Relaxed point defects in MgZrN2 (I41/amd)

Each is one defect in a periodic cell, named by the atoms that it adds and removes. Nearby atoms may have rearranged, and its site needn't be the most stable one. Unless it was free, the lattice is the bulk crystal's, which may come from another functional.

One N vacancy (Mg20N39Zr20, charge +3), relaxed in r2SCAN:
79
Lattice="-8.9147 4.4574 0 -4.4574 -8.9147 0 4.4574 0 9.2089" pbc="T T T"
N -6.624 -5.602 1.087
N -2.289 -5.602 1.086
Zr -6.653 -3.319 1.145
Zr -2.227 -3.344 1.143
Mg -8.895 -1.099 1.148
N -6.683 -1.115 1.071
N -2.168 -1.083 1.084
Zr -6.712 1.092 1.139
Mg -8.913 3.172 1.146
N -6.741 3.37 1.087
Mg -8.913 -5.571 1.161
Mg -4.454 -5.398 1.151
N -8.915 -3.352 1.216
Zr -10.935 -3.343 1.153
N -4.454 -3.301 1.235
Mg -4.472 -1.125 1.153
N -8.914 1.073 1.231
N -4.457 1.12 1.213
Zr -2.436 1.114 1.155
N -11.18 -3.343 3.314
N -6.67 1.112 3.349
N -2.188 1.114 3.312
Mg -6.665 -5.59 3.431
Mg -2.246 -5.591 3.433
Zr -0.016 -3.359 3.449
N -6.697 -3.339 3.357
N -2.226 -3.339 3.359
Mg -2.211 -1.095 3.442
Mg -6.703 3.356 3.429
N -8.913 -5.574 3.541
N -4.458 -5.588 3.515
Zr -8.863 -3.347 3.512
Zr -4.432 -3.318 3.459
N -8.917 -1.116 3.545
Mg -6.685 -1.114 3.459
N -4.454 -1.108 3.548
N 0.005 -1.093 3.512
Zr -4.509 1.108 3.508
Zr -4.461 -7.796 3.64
Zr -0.004 -5.546 5.743
N -8.922 -3.344 5.654
Mg -6.678 -3.339 5.73
N -4.46 -3.347 5.666
N 0.004 -3.342 5.656
N -4.451 1.114 5.666
N 0.003 1.117 5.66
Zr -4.454 3.319 5.742
Mg -2.219 -7.797 5.761
Zr -4.456 -5.507 5.791
Mg -2.225 -3.341 5.754
Zr 0.01 -1.179 5.785
Zr -4.456 -1.12 5.767
Mg -6.685 1.112 5.779
Mg -2.238 1.116 5.806
N -6.686 -5.57 5.856
N -2.229 -5.574 5.854
N -6.69 -1.119 5.85
N -2.225 -1.118 5.852
N 2.231 -1.116 5.853
Mg -8.913 -3.341 7.809
N -4.453 -5.572 7.977
N 0.002 -5.586 7.98
Mg -4.433 -3.341 8.028
N -4.462 -1.125 7.976
Zr -2.232 -1.117 8.045
N 0.014 -1.097 7.963
Mg -4.464 1.095 8.047
Mg -0.021 1.118 8.024
N -4.454 3.362 7.983
Zr -6.709 -5.559 8.062
Zr -2.207 -5.575 8.062
Mg 0.009 -3.334 8.06
Zr -6.7 -1.125 8.053
Zr 2.25 -1.1 8.057
N -2.229 1.116 8.148
N -2.186 -7.799 8.17
N -6.728 -3.343 8.176
N -2.218 -3.344 8.158
N 2.231 -3.345 8.157

One N vacancy (Mg20N39Zr20, charge +1), loosely relaxed in r2SCAN:
79
Lattice="-8.9147 4.4574 0 -4.4574 -8.9147 0 4.4574 0 9.2089" pbc="T T T"
N -6.675 -5.578 1.073
Zr -11.05 -3.343 1.141
Zr -2.227 -3.342 1.148
N -11.155 -1.118 1.071
N -6.684 -1.11 1.073
Mg -4.464 -1.117 1.149
N -2.213 -1.102 1.071
Zr -6.701 1.116 1.149
Zr -2.318 1.116 1.14
Mg -8.913 3.315 1.144
N -6.694 3.357 1.071
Mg -8.912 -5.568 1.155
Mg -4.454 -5.538 1.172
N -8.925 -3.344 1.239
Zr -6.666 -3.339 1.154
N -4.461 -3.331 1.235
Mg -8.904 -1.106 1.151
N -8.907 1.108 1.236
N -4.442 1.12 1.241
N -11.159 -3.345 3.349
N -2.213 1.111 3.348
Mg -6.677 -5.588 3.449
Mg -2.237 -5.587 3.438
N -6.69 -3.343 3.366
N -2.231 -3.34 3.361
Mg -2.223 -1.104 3.442
N -6.683 1.117 3.361
Mg -6.694 3.352 3.444
Zr -4.464 -7.815 3.537
N -8.916 -5.574 3.54
N -4.461 -5.577 3.536
Zr -8.9 -3.346 3.479
Zr -4.453 -3.342 3.46
Zr -0.01 -3.346 3.454
N -8.916 -1.116 3.538
Mg -6.686 -1.116 3.454
N -4.457 -1.115 3.542
N 0 -1.112 3.542
Zr -4.48 1.108 3.477
Zr 0.002 -5.553 5.745
N -8.917 -3.337 5.673
Mg -6.684 -3.338 5.742
N -4.457 -3.34 5.673
N 0.001 -3.336 5.664
N -4.45 1.119 5.673
N 0.005 1.123 5.666
Zr -4.452 3.337 5.747
Mg -2.222 -7.796 5.758
N -6.689 -5.569 5.848
N -2.229 -5.569 5.847
Zr -4.45 -5.544 5.766
Mg -2.227 -3.335 5.752
N -6.687 -1.112 5.846
Zr -4.456 -1.109 5.759
Zr 0.005 -1.135 5.767
Mg -6.683 1.118 5.758
Mg -2.231 1.118 5.772
N -2.228 -1.113 5.853
N 2.23 -1.113 5.85
Mg -8.914 -3.345 7.944
N -4.46 -5.572 7.972
N -0.002 -5.571 7.962
Mg -4.446 -3.343 8.039
N -4.458 -1.118 7.975
N 0.004 -1.108 7.972
Mg -0.01 1.116 8.036
N -4.455 3.346 7.971
Zr -6.687 -5.573 8.058
Zr -2.214 -5.568 8.06
N -2.227 -3.345 8.15
Mg 0.002 -3.342 8.069
N 2.229 -3.344 8.145
Zr -6.696 -1.111 8.062
Zr -2.232 -1.115 8.061
Zr 2.24 -1.119 8.06
Mg -4.458 1.107 8.057
N -2.225 1.115 8.146
N -2.21 -7.8 8.162
N -6.704 -3.342 8.161

One N vacancy (Mg40N79Zr40, charge +2, atomic moments summing to 0.3 μB), relaxed in r2SCAN:
159
Lattice="8.9147 4.4574 -9.2089 4.4574 -8.9147 -9.2089 -4.4574 8.9147 -9.2089" pbc="T T T"
N 6.713 5.572 -24.297
Mg 6.696 3.352 -24.19
N 8.915 3.358 -24.11
N 8.917 1.119 -21.965
Mg 6.684 1.111 -21.878
Zr 4.457 3.333 -21.867
Zr 8.914 3.293 -21.856
N 6.687 3.342 -21.781
Mg 6.678 5.571 -21.84
N 6.69 7.802 -21.783
N 8.921 -1.118 -19.654
N 4.453 3.339 -19.652
N 8.914 3.345 -19.666
N 4.459 7.799 -19.66
Zr 6.687 -1.113 -19.572
Zr 11.157 -1.117 -19.568
Mg 4.468 1.114 -19.607
Mg 8.919 1.107 -19.564
Zr 2.217 3.341 -19.57
Zr 6.683 3.344 -19.571
Mg 4.454 5.57 -19.567
Zr 6.683 7.799 -19.574
Mg 4.458 10.022 -19.575
N 2.197 1.117 -19.463
N 6.686 1.115 -19.48
N 6.687 5.573 -19.485
N 6.686 -1.114 -17.353
N 6.686 3.34 -17.354
N 2.229 7.801 -17.355
N 6.69 7.802 -17.356
Zr 10.986 -3.344 -17.271
N 2.196 -1.093 -17.344
Mg 4.471 -1.127 -17.269
Mg 8.902 -1.1 -17.269
N 11.176 -1.134 -17.344
Zr 2.387 1.117 -17.271
Zr 6.715 1.12 -17.274
N 2.195 3.323 -17.344
Mg 8.915 3.349 -17.267
Mg 4.471 3.363 -17.268
Zr 2.234 5.589 -17.269
Zr 6.688 5.575 -17.267
Mg 4.458 7.797 -17.273
Mg 4.458 12.15 -17.268
N 8.927 -3.34 -17.195
N 4.445 1.113 -17.195
N 8.913 1.108 -17.187
N 4.452 5.567 -17.183
N 4.459 10.012 -17.183
N 2.233 -3.343 -15.058
N 6.698 -3.341 -15.061
N 2.203 1.116 -15.088
N 6.675 1.115 -15.061
N 2.228 5.576 -15.055
N 6.686 5.573 -15.055
N 2.23 10.028 -15.055
Zr 4.442 -3.334 -14.965
Mg 2.218 -1.102 -14.984
Mg 6.686 -1.114 -14.968
Mg 11.155 -1.125 -14.984
Zr 8.93 1.107 -14.965
Mg 2.219 3.335 -14.981
Mg 6.687 3.345 -14.97
Zr 0.002 5.592 -14.97
Zr 4.453 5.57 -14.969
Mg 2.229 7.801 -14.957
Mg 6.686 7.799 -14.967
Zr 4.456 10.011 -14.97
N 8.916 -5.568 -14.876
Zr 8.884 -3.344 -14.92
N 4.457 -1.112 -14.878
N 8.915 -1.115 -14.878
Zr 4.488 1.117 -14.92
N 0.001 3.33 -14.901
N 4.457 3.341 -14.876
N 8.914 3.341 -14.879
N -0.001 7.802 -14.874
N 4.459 7.801 -14.874
Zr 0 1.115 -14.829
N 4.459 -3.34 -12.755
N 8.921 -3.344 -12.756
N 0 1.115 -12.769
N 4.452 1.117 -12.756
N 8.913 1.113 -12.755
N -0.002 5.569 -12.756
Zr 4.459 -5.556 -12.684
Mg 2.232 -3.345 -12.664
Mg 6.683 -3.342 -12.65
Zr 4.454 -1.121 -12.661
Zr 8.919 -1.105 -12.661
Mg 6.689 1.115 -12.651
Zr 8.914 3.329 -12.684
Zr 4.459 3.355 -12.658
Mg -2.231 5.576 -12.664
Mg 2.231 5.577 -12.669
N 4.461 5.573 -12.748
Mg 6.687 5.572 -12.696
Zr -0.004 7.81 -12.658
Zr 4.463 7.794 -12.658
N -0.003 10.029 -12.748
N 6.684 -5.571 -12.574
N 2.226 -1.115 -12.573
N 6.686 -1.114 -12.575
Mg 2.237 1.117 -12.631
N 2.228 3.345 -12.573
N 6.688 3.343 -12.574
Zr 0.002 3.395 -12.648
N 2.229 7.801 -12.575
N 6.688 7.8 -12.575
Mg 4.457 -7.8 -10.556
N 4.457 -1.111 -10.451
N 0.001 3.343 -10.457
N 4.458 -5.579 -10.446
Mg 4.457 -3.334 -10.365
Zr 2.232 -1.111 -10.365
Zr 6.686 -1.113 -10.371
Mg 4.461 1.118 -10.358
Zr 2.233 3.343 -10.362
N 4.462 3.35 -10.443
Zr 6.698 3.347 -10.361
N 8.915 3.353 -10.445
Mg -0.004 5.581 -10.355
Mg 4.447 5.574 -10.398
Zr -2.242 7.805 -10.36
N -0.005 7.806 -10.445
N 2.231 -3.346 -10.269
N 6.684 -3.344 -10.272
Mg 0 1.115 -10.343
N 2.228 1.115 -10.276
N 6.688 1.117 -10.272
N -2.23 5.577 -10.27
N 2.229 5.573 -10.271
N 6.718 5.571 -10.254
Mg 4.457 -5.463 -8.056
Zr 2.23 -3.325 -8.063
N 2.225 -1.114 -8.147
Mg 4.457 -1.109 -8.064
Zr 2.227 1.113 -8.058
Zr 6.681 1.099 -8.06
Mg 0 3.339 -8.058
N 2.229 3.347 -8.145
Mg 4.444 3.325 -8.059
N 6.72 3.364 -8.136
Zr -2.23 5.556 -8.063
Zr 2.2 5.569 -8.066
N 4.456 -3.325 -7.973
N 0 1.115 -7.974
N 4.462 1.12 -7.975
N 0.002 5.58 -7.978
N 2.225 -3.341 -5.849
Mg 2.229 -1.111 -5.758
Zr 0 1.115 -5.761
N 2.229 1.115 -5.846
Zr 4.462 1.118 -5.76
Mg 2.228 3.342 -5.761
N 0.002 3.347 -5.67
N 0 1.115 -3.546
Mg 2.229 1.116 -3.487
N 2.227 -1.113 -3.366
